Relaxed point defects in Mg12SbTe10I (Pmm2)

Each is one defect in a periodic cell, named by the atoms that it adds and removes. Nearby atoms may have rearranged, and its site needn't be the most stable one. Unless it was free, the lattice is the bulk crystal's, which may come from another functional.

Te in place of one I atom (I3Mg48Sb4Te41, charge -1), relaxed in r2SCAN+rVV10:
96
Lattice="0 9.203 0 -9.1368 4.6015 0 0 0 38.0058" pbc="T T T"
Mg -4.567 9.205 0.005
Sb -4.541 2.305 1.633
Sb -9.136 6.903 1.551
Sb -4.592 6.9 1.634
Sb -9.136 11.506 1.587
Mg -2.25 2.308 3.268
Mg -6.884 6.896 3.268
Mg -2.279 6.907 3.273
Mg -6.855 11.501 3.271
Te -6.863 4.598 4.896
Te -2.273 4.606 4.896
Te -6.861 9.199 4.89
Te -2.274 9.21 4.892
Mg -4.568 4.602 6.465
Mg -9.134 9.208 6.484
Mg -4.568 9.204 6.463
Mg -0.001 9.199 6.484
Te -4.568 2.301 8.085
Te -9.136 6.903 8.093
Te -4.567 6.903 8.085
Te 0.001 6.903 8.102
Mg -2.285 2.303 9.678
Mg -6.85 6.9 9.678
Mg -2.288 6.905 9.682
Mg -6.847 11.502 9.682
Te -6.851 4.6 11.283
Te -2.284 4.603 11.283
Te -6.852 9.2 11.283
Te -2.283 9.207 11.283
Mg -9.136 4.601 12.88
Mg -4.568 4.601 12.88
Mg 0.001 4.601 12.88
Mg -4.568 9.203 12.879
Te -4.568 2.3 14.468
Te -9.136 6.901 14.47
Te -4.568 6.902 14.468
Te -9.136 11.503 14.47
Mg -2.284 2.301 16.077
Mg -6.851 6.901 16.077
Mg -2.284 6.903 16.077
Mg -6.851 11.503 16.077
Te -6.851 4.601 17.655
Te -2.284 4.602 17.656
Te -6.852 9.202 17.656
Te -2.284 9.203 17.656
Mg -9.136 4.6 19.275
Mg -4.568 4.6 19.277
Mg 0.001 4.601 19.276
Mg -4.568 9.201 19.276
Te -9.136 6.901 20.846
Te -4.566 6.901 20.845
Te -9.135 11.503 20.847
Te -4.568 11.502 20.844
Mg -2.285 2.298 22.477
Mg -6.85 6.901 22.476
Mg -2.284 6.899 22.48
Mg -6.85 11.502 22.48
Te -6.845 4.602 24.039
Te -2.289 4.597 24.04
Te -6.845 9.2 24.039
Te -2.289 9.201 24.04
Mg -9.135 4.6 25.675
Mg -4.567 4.6 25.697
Mg -9.135 9.198 25.675
Mg -4.567 9.201 25.697
Te -9.134 6.899 27.222
Te -9.133 11.5 27.221
Te -4.552 6.9 27.256
Te -4.58 11.501 27.255
Mg -2.279 2.297 28.885
Mg -6.853 6.901 28.884
Mg -2.253 6.898 28.909
Mg -6.877 11.503 28.909
Te -6.902 4.609 30.435
Te -2.23 4.589 30.436
Te -6.904 9.194 30.434
Te -2.227 9.208 30.437
Mg -4.565 4.598 31.942
Mg -4.566 9.2 31.94
Mg -9.133 4.791 32.236
Mg -9.133 9.013 32.237
I -4.518 6.9 33.487
I -9.131 11.504 33.527
I -4.618 11.5 33.489
Te -9.132 6.902 33.859
Te -6.815 4.58 36.284
Te -2.318 4.626 36.285
Te -6.812 9.238 36.292
Te -2.323 9.169 36.29
Mg -2.283 2.299 37.787
Mg -6.849 6.906 37.79
Mg -2.316 6.898 37.87
Mg -9.135 9.215 37.911
Mg -6.818 11.51 37.87
Mg -9.136 13.795 37.909
Mg -4.567 4.603 38

Sb in place of one I atom (I3Mg48Sb5Te40, charge -2), relaxed in r2SCAN+rVV10:
96
Lattice="0 9.203 0 -9.1368 4.6015 0 0 0 38.0058" pbc="T T T"
Mg -4.569 4.606 0.189
Mg -2.366 6.902 0.169
Mg -4.567 9.202 0.182
Mg -6.767 11.504 0.164
Sb -9.136 6.902 1.136
Sb -9.133 11.504 1.714
Sb -4.56 6.907 1.797
Sb -4.572 11.502 1.791
Mg -2.117 2.298 2.978
Mg -7.017 6.9 2.979
Mg -2.305 6.908 3.395
Mg -6.825 11.495 3.393
Te -2.219 4.511 4.877
Te -6.91 4.688 4.879
Te -6.913 9.103 4.883
Te -2.218 9.301 4.884
Mg -4.564 4.601 6.331
Mg -4.566 9.202 6.336
Mg -9.131 4.624 6.481
Mg 0 4.577 6.48
Te -4.546 6.901 8.035
Te -4.587 11.504 8.034
Te -9.135 11.502 8.108
Te -9.134 6.902 8.166
Mg -2.328 2.301 9.636
Mg -6.805 6.901 9.637
Mg -2.297 6.903 9.637
Mg -6.836 11.502 9.637
Te -6.836 4.599 11.292
Te -2.299 4.603 11.292
Te -6.836 9.202 11.293
Te -2.3 9.203 11.293
Mg 0.001 0.005 12.847
Mg 0 4.597 12.847
Mg -4.568 4.601 12.882
Mg -4.568 9.202 12.882
Te -4.567 2.3 14.507
Te -9.136 6.902 14.487
Te -4.569 6.901 14.508
Te 0.001 6.903 14.479
Mg -2.277 2.302 16.09
Mg -6.859 6.902 16.091
Mg -2.275 6.904 16.086
Mg -6.861 11.503 16.087
Te -6.858 4.599 17.695
Te -2.277 4.604 17.695
Te -6.857 9.203 17.696
Te -2.276 9.204 17.696
Mg -9.135 4.601 19.318
Mg -4.567 4.601 19.303
Mg -9.136 9.203 19.318
Mg -4.567 9.202 19.303
Te -4.568 2.3 20.887
Te -9.135 6.902 20.901
Te -4.566 6.902 20.888
Te -9.135 11.503 20.902
Mg -2.289 2.299 22.53
Mg -6.845 6.903 22.53
Mg -2.288 6.9 22.532
Mg -6.845 11.505 22.533
Te -6.839 4.604 24.092
Te -2.295 4.598 24.092
Te -6.839 9.203 24.092
Te -2.295 9.202 24.092
Mg -9.135 4.604 25.735
Mg -9.135 9.2 25.735
Mg -4.566 4.601 25.777
Mg -4.567 9.202 25.777
Te -9.135 6.902 27.274
Te -4.558 6.902 27.329
Te -9.136 11.503 27.265
Te -4.575 11.503 27.327
Mg -2.267 2.3 28.978
Mg -6.867 6.901 28.978
Mg -2.247 6.905 28.987
Mg -6.887 11.5 28.985
Te -6.928 4.602 30.497
Te -2.199 4.599 30.496
Te -6.925 9.197 30.502
Te -2.203 9.208 30.501
Mg -4.562 4.6 31.98
Mg -4.563 9.203 31.988
Mg -9.131 4.745 32.407
Mg -9.131 9.056 32.407
I -4.555 2.301 33.478
I -4.585 6.9 33.479
I 0 6.9 33.604
Sb -0.024 2.299 34.021
Mg -1.645 2.297 36.31
Te -6.706 4.332 36.323
Te -2.427 4.875 36.325
Mg -7.499 6.906 36.271
Te -2.434 8.919 36.318
Te -6.7 9.482 36.318
Mg -0.001 9.056 37.858
Mg -9.131 9.35 37.86

Sb in place of one I atom (I3Mg48Sb5Te40, charge -1, atomic moments summing to 0.4 μB), relaxed in r2SCAN+rVV10:
96
Lattice="0 9.203 0 -9.1368 4.6015 0 0 0 38.0058" pbc="T T T"
Sb -9.133 6.901 1.404
Sb -0.004 6.9 1.458
Sb -4.528 2.298 1.586
Sb -4.611 6.902 1.575
Mg -2.211 2.318 3.174
Mg -6.92 6.885 3.173
Mg -2.265 6.918 3.178
Mg -6.88 11.487 3.182
Te -6.875 4.587 4.809
Te -2.261 4.615 4.807
Te -6.875 9.187 4.809
Te -2.261 9.218 4.806
Mg -4.568 4.601 6.373
Mg 0.001 4.61 6.424
Mg -4.567 9.203 6.373
Mg 0 9.195 6.424
Te -4.567 2.3 8.011
Te 0.001 2.301 8.038
Te -4.566 6.903 8.012
Te -9.135 11.504 8.056
Mg -2.291 2.298 9.626
Mg -6.843 6.905 9.625
Mg -2.296 6.898 9.633
Mg -6.837 11.508 9.633
Te -6.844 4.607 11.248
Te -2.289 4.596 11.248
Te -6.844 9.205 11.246
Te -2.289 9.201 11.247
Mg -9.135 4.601 12.849
Mg -9.134 9.202 12.849
Mg -4.566 4.602 12.864
Mg -4.566 9.203 12.863
Te -4.567 2.301 14.468
Te -9.134 6.902 14.458
Te -4.566 6.903 14.468
Te -9.134 11.503 14.457
Mg -2.278 2.302 16.083
Mg -6.854 6.901 16.084
Mg -2.278 6.903 16.084
Mg -6.854 11.502 16.084
Te -6.855 4.6 17.681
Te -2.278 4.603 17.68
Te -6.855 9.202 17.68
Te -2.278 9.204 17.68
Mg -9.135 4.6 19.317
Mg -4.566 4.601 19.304
Mg -9.135 9.203 19.316
Mg -4.566 9.202 19.304
Te -4.568 2.3 20.888
Te -9.135 6.901 20.901
Te -4.565 6.901 20.887
Te -9.135 11.503 20.903
Mg -2.289 2.299 22.533
Mg -6.843 6.903 22.533
Mg -2.288 6.9 22.537
Mg -6.844 11.505 22.538
Te -6.837 4.605 24.111
Te -2.297 4.598 24.11
Te -6.836 9.203 24.11
Te -2.296 9.202 24.109
Mg -9.136 4.604 25.739
Mg -9.135 9.199 25.739
Mg -4.566 4.601 25.789
Mg -4.566 9.202 25.788
Te -9.135 6.902 27.298
Te -9.135 11.504 27.291
Te -4.551 6.902 27.362
Te -4.58 11.503 27.361
Mg -2.265 2.299 28.981
Mg -6.868 6.902 28.979
Mg -2.235 6.899 29
Mg -6.896 11.507 28.999
Te -6.936 4.611 30.534
Te -2.196 4.591 30.535
Te -6.937 9.197 30.531
Te -2.195 9.208 30.533
Mg -4.566 4.602 31.962
Mg -4.567 9.201 31.962
Mg -9.135 4.796 32.396
Mg -9.132 9.008 32.395
I -4.513 2.3 33.494
I -4.619 6.9 33.5
I -0.006 6.902 33.623
Sb -9.127 6.903 34.157
Te -6.762 4.546 36.216
Te -2.375 4.642 36.211
Te -2.375 9.135 36.209
Te -6.757 9.277 36.213
Mg -6.857 6.909 37.645
Mg -2.284 2.29 37.666
Mg 0.001 4.608 37.743
Mg -0.001 9.193 37.747
Mg -2.346 6.892 37.808
Mg -6.792 11.51 37.824
Mg -4.569 4.597 37.979
Mg -4.568 9.204 37.975

Mg in place of one I atom (I3Mg49Sb4Te40, charge +3), relaxed in r2SCAN+rVV10:
96
Lattice="0 9.203 0 -9.1368 4.6015 0 0 0 38.0058" pbc="T T T"
Mg -9.018 4.593 0.043
Mg -9.017 9.183 0.02
Mg -2.132 2.286 0.232
Mg -6.768 11.489 0.222
Mg -4.457 4.573 0.323
Mg -4.448 9.205 0.331
Sb -8.896 6.895 1.632
Sb -0.022 6.881 1.611
Sb -4.435 6.887 1.786
Sb -4.45 2.29 1.875
Mg -2.025 2.296 3.588
Mg -6.742 6.874 3.569
Mg -2.144 6.887 3.576
Mg -6.876 11.471 3.576
Te -6.79 4.569 5.009
Te -2.171 4.589 5.023
Te -6.785 9.176 5.015
Te -2.169 9.194 5.009
Mg -9.051 4.583 6.727
Mg -4.487 4.561 6.681
Mg -9.046 9.183 6.733
Mg -4.476 9.198 6.679
Te -4.501 6.88 8.132
Te -4.499 2.278 8.172
Te -9.066 6.881 8.192
Te -9.065 11.485 8.19
Mg -2.221 2.288 9.835
Mg -6.768 6.888 9.819
Mg -2.233 6.888 9.817
Mg -6.78 11.489 9.837
Te -6.793 4.594 11.322
Te -2.232 4.593 11.322
Te -6.795 9.184 11.322
Te -2.233 9.185 11.32
Mg -9.083 4.593 12.94
Mg -4.514 4.594 12.947
Mg -9.083 9.194 12.942
Mg -4.515 9.193 12.946
Te -4.527 2.292 14.47
Te -9.094 6.893 14.469
Te -4.527 6.894 14.473
Te -9.091 11.496 14.468
Mg -2.244 2.301 16.057
Mg -6.811 6.899 16.061
Mg -2.241 6.903 16.057
Mg -6.81 11.501 16.061
Te -6.823 4.598 17.621
Te -2.26 4.602 17.616
Te -6.822 9.201 17.621
Te -2.26 9.204 17.617
Mg -9.112 4.609 19.169
Mg -4.541 4.607 19.182
Mg -9.113 9.206 19.167
Mg -4.54 9.211 19.182
Te -4.547 2.308 20.781
Te -9.13 6.908 20.76
Te -4.568 6.909 20.775
Te -9.126 11.508 20.752
Mg -2.262 2.311 22.309
Mg -6.859 6.914 22.297
Mg -2.272 6.911 22.279
Mg -6.848 11.514 22.282
Te -6.878 4.605 23.915
Te -2.277 4.626 23.921
Te -6.88 9.221 23.918
Te -2.277 9.198 23.918
Mg -4.581 4.614 25.389
Mg -0.01 4.643 25.445
Mg -4.58 9.202 25.388
Mg -0.01 9.183 25.443
Te -4.571 2.305 27.034
Te -0.051 2.31 27.056
Te -4.615 6.908 27.051
Te -0.005 6.913 27.173
Mg -2.318 2.311 28.546
Mg -6.912 6.897 28.514
Mg -2.362 6.914 28.557
Mg -6.791 11.493 28.582
Te -6.826 4.638 30.244
Te -2.374 4.596 30.26
Te -6.836 9.149 30.256
Te -2.379 9.229 30.263
Mg -0.031 5.005 31.492
Mg -0.03 8.76 31.462
Mg -4.599 4.801 31.823
Mg -4.601 8.984 31.821
I -4.792 11.492 33.223
I -0.052 6.897 33.481
I -4.585 6.894 33.615
Mg -4.412 2.286 35.925
Te -2.311 4.436 36.36
Te -6.621 4.461 36.408
Te -6.6 9.315 36.395
Te -2.293 9.341 36.372
Mg -2.302 6.888 37.914
Mg -6.601 6.889 37.956

Mg in place of one I atom (I3Mg49Sb4Te40, charge -1), relaxed in r2SCAN+rVV10:
96
Lattice="0 9.203 0 -9.1368 4.6015 0 0 0 38.0058" pbc="T T T"
Sb -9.13 11.503 1.429
Sb -4.517 2.28 1.497
Sb -4.609 6.913 1.501
Sb -9.133 6.898 1.58
Mg -2.281 6.913 3.147
Mg -6.843 11.481 3.145
Mg -2.268 2.306 3.228
Mg -6.861 6.883 3.227
Te -6.848 4.557 4.814
Te -2.283 4.633 4.815
Te -6.842 9.211 4.822
Te -2.29 9.182 4.823
Mg -4.566 4.596 6.398
Mg -9.133 9.203 6.392
Mg -4.567 9.197 6.41
Mg -9.135 13.791 6.392
Te -4.558 2.299 8.036
Te -9.133 6.895 8.021
Te -4.574 6.892 8.036
Te -9.133 11.497 8.035
Mg -2.274 2.298 9.626
Mg -6.858 6.895 9.627
Mg -2.283 6.897 9.624
Mg -6.848 11.499 9.624
Te -6.855 9.198 11.249
Te -2.282 9.198 11.249
Te -6.855 4.595 11.25
Te -2.281 4.598 11.251
Mg -4.569 4.598 12.849
Mg -4.569 9.2 12.849
Mg -9.136 9.201 12.856
Mg -0.001 9.198 12.856
Te 0 2.297 14.465
Te -4.569 6.899 14.463
Te 0 6.899 14.467
Te -4.569 11.501 14.463
Mg -2.286 2.299 16.077
Mg -6.852 6.901 16.078
Mg -2.286 6.9 16.077
Mg -6.851 11.503 16.079
Te -6.855 4.601 17.68
Te -2.286 4.599 17.677
Te -6.855 9.202 17.678
Te -2.286 9.201 17.676
Mg -0.003 0.001 19.304
Mg -4.569 4.603 19.301
Mg -0.002 4.605 19.304
Mg -4.57 9.204 19.301
Te -4.57 2.302 20.888
Te -0.003 2.304 20.893
Te -4.568 6.904 20.889
Te -0.002 6.905 20.898
Mg -2.289 2.304 22.524
Mg -6.851 6.904 22.523
Mg -2.29 6.904 22.53
Mg -6.849 11.507 22.528
Te -6.842 4.607 24.103
Te -2.296 4.601 24.104
Te -6.843 9.204 24.1
Te -2.295 9.208 24.101
Mg 0 0.007 25.729
Mg 0.001 4.603 25.729
Mg -4.569 4.606 25.773
Mg -4.569 9.208 25.767
Te 0.001 2.305 27.287
Te -4.524 6.909 27.343
Te -9.135 11.508 27.288
Te -4.614 11.507 27.344
Mg -2.294 2.302 28.933
Mg -6.842 6.913 28.934
Mg -2.218 6.9 29.009
Mg -6.918 11.518 29.013
Te -6.93 4.648 30.53
Te -2.208 4.569 30.527
Te -6.941 9.183 30.52
Te -2.193 9.234 30.518
Mg -4.569 4.606 31.971
Mg -4.567 9.208 31.95
Mg -0.002 4.146 32.355
Mg -9.136 5.082 32.357
I -9.128 11.513 33.423
I -4.492 2.299 33.496
I -4.633 6.914 33.494
Mg -9.132 6.903 35.193
Te -2.334 9.103 36.146
Te -6.798 9.294 36.146
Te -6.773 4.581 36.153
Te -2.349 4.618 36.155
Mg -2.137 2.273 37.654
Mg -6.99 6.922 37.659
Mg -0.002 4.523 37.785
Mg -9.126 4.676 37.777
Mg -2.31 6.877 37.769
Mg -6.816 11.524 37.765
Mg -4.562 4.598 37.916
Mg -4.565 9.198 37.862

Mg in place of one I atom (I3Mg49Sb4Te40, charge +2, atomic moments summing to 0.3 μB), relaxed in r2SCAN+rVV10:
96
Lattice="0 9.203 0 -9.1368 4.6015 0 0 0 38.0058" pbc="T T T"
Mg -2.197 2.297 0.139
Mg -9.035 4.59 0.104
Mg -9.037 9.183 0.069
Mg -6.737 11.475 0.123
Mg -4.474 4.549 0.224
Mg -4.463 9.227 0.206
Sb -8.992 6.896 1.694
Sb -4.458 6.892 1.716
Sb -9.084 11.478 1.68
Sb -4.471 2.281 1.868
Mg -2.124 2.287 3.548
Mg -6.743 6.893 3.496
Mg -2.182 6.885 3.494
Mg -6.819 11.488 3.545
Te -6.776 4.603 5.004
Te -2.18 4.602 5.009
Te -6.778 9.177 5.014
Te -2.181 9.175 5.004
Mg -4.479 4.586 6.635
Mg -4.477 9.194 6.636
Mg -9.049 4.591 6.66
Mg -9.05 9.191 6.667
Te -4.49 2.289 8.157
Te -9.066 6.889 8.173
Te -4.49 6.89 8.151
Te -9.057 11.496 8.172
Mg -2.215 2.293 9.786
Mg -6.773 6.892 9.778
Mg -2.212 6.896 9.778
Mg -6.771 11.496 9.784
Te -6.794 4.595 11.317
Te -2.227 4.597 11.313
Te -6.795 9.193 11.315
Te -2.229 9.194 11.315
Mg -9.082 4.596 12.912
Mg -4.511 4.599 12.914
Mg -9.082 9.197 12.911
Mg -4.514 9.197 12.914
Te -4.529 2.297 14.468
Te -9.097 6.896 14.469
Te -4.529 6.898 14.472
Te -9.097 11.498 14.468
Mg -2.247 2.301 16.046
Mg -6.815 6.899 16.048
Mg -2.245 6.903 16.048
Mg -6.815 11.501 16.045
Te -6.83 4.597 17.626
Te -2.263 4.602 17.626
Te -6.829 9.201 17.625
Te -2.263 9.204 17.626
Mg -9.116 4.603 19.18
Mg -4.548 4.599 19.185
Mg -9.115 9.203 19.179
Mg -4.548 9.205 19.186
Te -4.554 2.301 20.791
Te -9.128 6.904 20.781
Te -4.569 6.901 20.785
Te -9.127 11.504 20.776
Mg -2.269 2.301 22.328
Mg -6.852 6.899 22.326
Mg -2.279 6.901 22.305
Mg -6.847 11.501 22.316
Te -6.861 4.594 23.945
Te -2.283 4.612 23.941
Te -6.863 9.204 23.946
Te -2.286 9.191 23.938
Mg -4.573 9.198 25.45
Mg -4.571 4.601 25.45
Mg -0.007 4.623 25.466
Mg -0.009 9.176 25.462
Te -4.558 2.298 27.092
Te -0.052 2.297 27.066
Te -4.603 6.9 27.096
Te -9.126 11.502 27.156
Mg -2.293 2.301 28.619
Mg -6.92 6.894 28.556
Mg -2.323 6.902 28.591
Mg -6.804 11.493 28.63
Te -6.843 4.638 30.266
Te -2.328 4.604 30.285
Te -6.85 9.148 30.272
Te -2.331 9.201 30.284
Mg -0.012 5.025 31.595
Mg -0.011 8.785 31.589
Mg -4.587 4.795 31.838
Mg -4.59 8.999 31.835
I -4.699 11.496 33.157
I -4.585 6.897 33.585
I -0.023 6.91 33.552
Mg -4.448 2.293 35.928
Te -6.725 4.523 36.391
Te -2.233 4.55 36.367
Te -6.715 9.208 36.373
Te -2.208 9.272 36.37
Mg -6.709 6.879 37.984
Mg -2.223 6.9 37.961

Mg in place of one I atom (I3Mg49Sb4Te40, charge -2, atomic moments summing to 0.2 μB), relaxed in r2SCAN+rVV10:
96
Lattice="0 9.203 0 -9.1368 4.6015 0 0 0 38.0058" pbc="T T T"
Sb -9.134 11.504 1.413
Sb -4.508 2.287 1.524
Sb -4.624 6.909 1.523
Sb -9.134 6.898 1.566
Mg -2.28 6.913 3.132
Mg -6.852 11.483 3.132
Mg -2.25 2.309 3.224
Mg -6.882 6.883 3.224
Te -6.855 4.554 4.82
Te -2.279 4.638 4.821
Te -6.847 9.217 4.827
Te -2.285 9.18 4.827
Mg -4.568 4.597 6.388
Mg -9.133 9.207 6.393
Mg -4.566 9.198 6.397
Mg 0 9.187 6.394
Te -4.559 2.298 8.031
Te -9.134 6.896 8.02
Te -4.576 6.896 8.032
Te -9.136 11.498 8.046
Mg -2.276 2.298 9.62
Mg -6.857 6.898 9.623
Mg -2.29 6.897 9.626
Mg -6.845 11.5 9.624
Te -6.851 4.598 11.247
Te -2.289 4.596 11.248
Te -6.853 9.199 11.245
Te -2.279 9.201 11.244
Mg -0.004 4.6 12.848
Mg -4.565 9.201 12.845
Mg -9.133 4.599 12.855
Mg -4.571 4.597 12.858
Te -9.135 6.901 14.456
Te -4.565 6.903 14.46
Te -0.003 6.899 14.46
Te -4.572 11.498 14.461
Mg -2.283 2.301 16.068
Mg -6.851 6.899 16.071
Mg -2.284 6.902 16.082
Mg -6.855 11.504 16.076
Te -6.853 4.602 17.675
Te -2.289 4.598 17.673
Te -6.855 9.2 17.668
Te -2.277 9.207 17.673
Mg -9.133 4.601 19.308
Mg -4.57 4.603 19.304
Mg -0.002 4.602 19.296
Mg -4.568 9.205 19.288
Te -9.135 6.905 20.891
Te -4.565 6.908 20.884
Te 0 6.899 20.896
Te -4.573 11.502 20.883
Mg -2.289 2.304 22.518
Mg -6.848 6.904 22.523
Mg -2.289 6.902 22.534
Mg -6.847 11.508 22.53
Te -6.836 4.608 24.105
Te -2.3 4.598 24.105
Te -6.841 9.203 24.1
Te -2.292 9.209 24.099
Mg -9.134 4.608 25.739
Mg 0 4.602 25.735
Mg -4.568 4.604 25.792
Mg -4.567 9.207 25.775
Te -9.133 6.907 27.285
Te -4.528 6.912 27.348
Te -9.134 11.507 27.285
Te -4.606 11.502 27.35
Mg -2.284 2.301 28.955
Mg -6.847 6.911 28.957
Mg -2.219 6.904 29.022
Mg -6.914 11.51 29.023
Te -6.946 4.638 30.527
Te -2.182 4.574 30.527
Te -6.961 9.182 30.528
Te -2.169 9.232 30.527
Mg -4.564 4.604 31.939
Mg -4.565 9.207 31.923
Mg -0.007 4.163 32.484
Mg -9.124 5.055 32.482
I -9.134 11.512 33.445
I -4.489 2.299 33.477
I -4.641 6.911 33.475
Mg -9.135 6.905 35.083
Te -6.777 9.301 36.149
Te -6.761 4.57 36.156
Te -2.366 4.627 36.158
Te -2.362 9.1 36.151
Mg -2.127 2.277 37.627
Mg -7.005 6.92 37.626
Mg -0.002 4.518 37.743
Mg -9.13 4.683 37.734
Mg -2.332 6.878 37.774
Mg -6.801 11.524 37.773
Mg -4.565 4.598 37.932
Mg -4.569 9.2 37.894

Mg in place of one Te atom (I4Mg49Sb4Te39, charge +2), relaxed in r2SCAN+rVV10:
96
Lattice="0 9.203 0 -9.1368 4.6015 0 0 0 38.0058" pbc="T T T"
Mg -4.549 4.612 0
Mg -0.021 9.194 0.007
Sb -9.113 6.915 1.525
Sb -4.603 6.93 1.544
Sb -9.096 11.473 1.54
Sb -4.589 11.493 1.524
Mg -2.283 2.303 3.342
Mg -2.281 6.904 3.333
Mg -6.864 6.912 3.375
Mg -6.838 11.494 3.374
Te -2.27 4.607 4.84
Te -2.295 9.202 4.84
Te -6.853 4.602 4.864
Te -6.851 9.204 4.891
Mg -4.563 4.605 6.536
Mg -0.004 9.2 6.537
Mg -0.001 4.605 6.559
Mg -4.564 9.201 6.559
Te -4.559 2.307 8.072
Te -0.008 2.296 8.07
Te -4.562 6.898 8.078
Te -0.007 6.908 8.078
Mg -2.283 2.304 9.741
Mg -6.856 6.897 9.728
Mg -2.284 6.906 9.745
Mg -6.85 11.507 9.728
Te -6.853 4.6 11.278
Te -2.281 4.604 11.283
Te -6.852 9.202 11.268
Te -2.284 9.208 11.283
Mg -9.135 4.601 12.913
Mg -4.569 4.601 12.91
Mg -9.131 9.203 12.91
Mg -4.573 9.203 12.908
Te -9.135 6.903 14.472
Te -4.569 6.903 14.469
Te -9.135 11.503 14.472
Te -4.57 11.503 14.468
Mg -2.285 2.302 16.078
Mg -6.851 6.901 16.081
Mg -2.285 6.903 16.079
Mg -6.852 11.503 16.082
Te -6.852 4.601 17.664
Te -2.285 4.602 17.664
Te -6.852 9.202 17.663
Te -2.283 9.204 17.663
Mg -9.136 4.601 19.256
Mg -4.569 4.601 19.257
Mg 0 4.601 19.254
Mg -4.568 9.203 19.254
Te -9.131 6.903 20.867
Te -4.57 6.903 20.866
Te -9.132 11.503 20.867
Te -4.571 11.502 20.866
Mg -2.283 2.3 22.433
Mg -6.851 6.906 22.446
Mg -2.283 6.901 22.434
Mg -6.852 11.5 22.445
Te -6.851 4.601 24.083
Te -2.286 4.6 24.069
Te -6.852 9.203 24.096
Te -2.279 9.203 24.069
Mg -4.563 4.601 25.637
Mg -0.015 4.597 25.639
Mg -4.551 9.205 25.639
Mg -0.002 9.201 25.635
Te -4.543 2.304 27.312
Te -0.022 2.295 27.309
Te -4.545 6.902 27.306
Te -0.02 6.901 27.304
Mg -6.85 6.917 28.808
Mg -6.852 11.483 28.81
Mg -2.28 2.299 28.894
Mg -2.281 6.9 28.884
Te -6.849 4.599 30.427
Te -6.849 9.198 30.538
Te -2.146 4.605 30.603
Te -2.409 9.195 30.606
Mg -4.534 4.584 31.9
Mg -0.022 9.208 31.907
Mg -9.02 9.207 32.195
Mg -4.676 9.197 32.189
I -4.726 2.47 33.745
I -8.966 6.725 33.749
I -4.77 6.697 33.751
I -8.932 11.699 33.756
Mg -6.83 4.617 35.122
Te -2.321 4.616 36.238
Te -6.848 9.2 36.214
Te -2.241 9.19 36.241
Mg -2.283 2.302 37.821
Mg -6.85 6.907 37.849
Mg -6.848 11.501 37.841
Mg -0.009 4.6 37.893
Mg -2.282 6.902 37.855
Mg -4.553 9.203 37.899

Mg in place of one Te atom (I4Mg49Sb4Te39, charge -2), relaxed in r2SCAN+rVV10:
96
Lattice="0 9.203 0 -9.1368 4.6015 0 0 0 38.0058" pbc="T T T"
Mg -9.028 9.161 0.122
Mg -4.588 9.207 0.061
Sb -4.545 2.417 1.518
Sb -9.053 6.666 1.464
Sb -9.134 11.496 1.703
Sb -4.46 6.962 1.784
Mg -2.217 2.244 3.158
Mg -6.858 6.881 3.218
Mg -6.803 11.525 3.204
Mg -2.193 6.858 3.416
Te -2.267 4.477 4.947
Te -6.839 4.599 4.909
Te -6.857 9.204 4.862
Te -2.272 9.243 4.956
Mg -4.588 9.191 6.437
Mg -9.116 4.628 6.467
Mg -4.567 4.558 6.461
Mg -9.113 9.194 6.455
Te -9.118 6.914 8.131
Te -4.573 6.885 8.088
Te -0.008 6.905 8.092
Te -4.597 11.472 8.125
Mg -2.294 2.298 9.649
Mg -2.293 6.902 9.649
Mg -6.837 6.898 9.678
Mg -6.88 11.494 9.676
Te -6.866 4.594 11.3
Te -2.301 4.601 11.282
Te -6.867 9.197 11.306
Te -2.298 9.202 11.284
Mg -4.579 4.599 12.866
Mg -0.025 4.595 12.869
Mg -4.577 9.206 12.866
Mg -0.019 9.202 12.866
Te -0.022 2.296 14.479
Te -4.583 6.902 14.469
Te -0.019 6.9 14.473
Te -4.582 11.504 14.474
Mg -2.305 2.302 16.077
Mg -6.868 6.903 16.067
Mg -2.303 6.905 16.07
Mg -6.87 11.504 16.067
Te -6.876 4.601 17.654
Te -2.311 4.605 17.658
Te -6.878 9.203 17.655
Te -2.314 9.203 17.661
Mg -4.594 4.606 19.281
Mg -0.026 4.603 19.276
Mg -4.598 9.205 19.283
Mg -0.025 9.203 19.272
Te -0.042 2.3 20.839
Te -0.041 6.904 20.84
Te -4.609 11.508 20.849
Te -4.61 6.904 20.852
Mg -2.323 2.303 22.489
Mg -6.902 6.901 22.488
Mg -2.323 6.91 22.491
Mg -6.899 11.516 22.487
Te -6.936 4.606 24.044
Te -2.356 4.605 24.031
Te -6.92 9.21 24.021
Te -2.343 9.209 24.041
Mg -4.645 4.604 25.694
Mg -0.066 4.623 25.687
Mg -4.643 9.202 25.687
Mg -0.075 9.217 25.736
Te -0.097 2.341 27.229
Te -4.663 6.905 27.221
Te -0.114 6.899 27.241
Te -4.688 11.501 27.213
Mg -2.412 2.28 28.909
Mg -6.948 6.891 28.888
Mg -6.966 11.524 28.897
Mg -2.41 6.967 28.954
Te -6.952 4.608 30.427
Te -2.51 4.607 30.426
Te -6.914 9.204 30.412
Te -2.143 9.242 30.411
Mg -4.467 9.291 31.824
Mg -0.152 4.539 31.926
Mg -4.809 4.668 32.244
Mg -7.971 4.554 33.117
I -0.271 2.343 33.536
I -0.158 6.731 33.507
I -4.38 7.114 33.459
I -4.463 11.445 33.56
Mg -6.374 4.79 35.471
Te -2.358 9.139 36.294
Te -2.148 4.661 36.371
Te -6.824 9.139 36.368
Mg -8.969 13.615 37.603
Mg -6.925 11.654 37.667
Mg -2.236 2.275 37.78
Mg -6.618 6.727 37.792
Mg -4.521 4.764 37.919
Mg -2.234 6.929 37.991
